Monoclinic Zr3Nb2TaGe4 from first principles

This crystal was modelled from Zr5TaGe4 (P4/m; itself a constructed crystal) by replacing 40% of the Zr by Nb in an ordered pattern.

VASP relaxed the cell in r2SCAN, with PBE PAW potentials (Ge_d, Zr_sv, Nb_sv, Ta_pv), a 500 eV cutoff, Gaussian smearing of 0.1 eV. That geometry also served for MS-PBEl (VASP). A copy was also relaxed with PBEsol (VASP) and the machine-learned potential SevenNet-l3i5.

Computing times, on virtual CPUs of a shared Intel Xeon server
Method | k-points | One run
r2SCAN (VASP) | 4×4×8 | not given
r2SCAN (GPAW) | 4×4×8 | 2.7 min on 8 CPUs
PBEsol (VASP) | 4×4×8 | not given
LAK (VASP) | 4×4×8 | not given
MS-PBEl (VASP) | 4×4×8 | not given
SevenNet-l3i5 | n/a | under 1 s on 1 CPU
One run is the wall time to compute the 10-atom cell from scratch, at fixed geometry with those k-points, plus any analysis of its bands, orbitals and charges, which differs between methods.

MS-PBEl is a meta-GGA “made simple”, meant for molecules on metals. The density of states is a broadened average over interpolated bands, and can be 20% or more from the value at the Fermi level itself.

The crystal is monoclinic (P2/m). Its primitive cell in extended XYZ format, in Å:
10
Lattice="-7.0118 -0.0334 0 -0.0334 -6.995 0 0 0 3.652" pbc="T T T"
Ge -0.919 -4.381 0
Ge -6.126 -2.647 0
Ge -2.575 -0.957 0
Ge -4.47 -6.071 0
Zr 0 0 0
Zr -4.679 -1.264 1.826
Zr -2.366 -5.764 1.826
Nb -1.215 -2.35 1.826
Nb -5.83 -4.678 1.826
Ta -3.523 -3.514 0

At 0 K, SevenNet-l3i5 finds no imaginary vibration in a supercell of 20 atoms. Its r2SCAN energy of mixing from Zr5TaGe4 and Nb5TaGe4 in the P4/m structure is −10 meV/atom.

Property | r2SCAN | PBEsol | SevenNet-l3i5 | MS-PBEl
Formation energy (eV/atom) | −0.705 | −0.711 | −0.640 | n/a
Volume per atom (Å³) | 17.91 | 17.51 | 18.33 | n/a
Bulk modulus (GPa) | n/a | n/a | 150 | n/a
Density of states within 0.4 eV of E_F (states/eV per atom) | 0.36 | 0.41 | n/a | 0.40

It has no band gap in r2SCAN, and the states at the Fermi level are mainly Zr d and Nb d.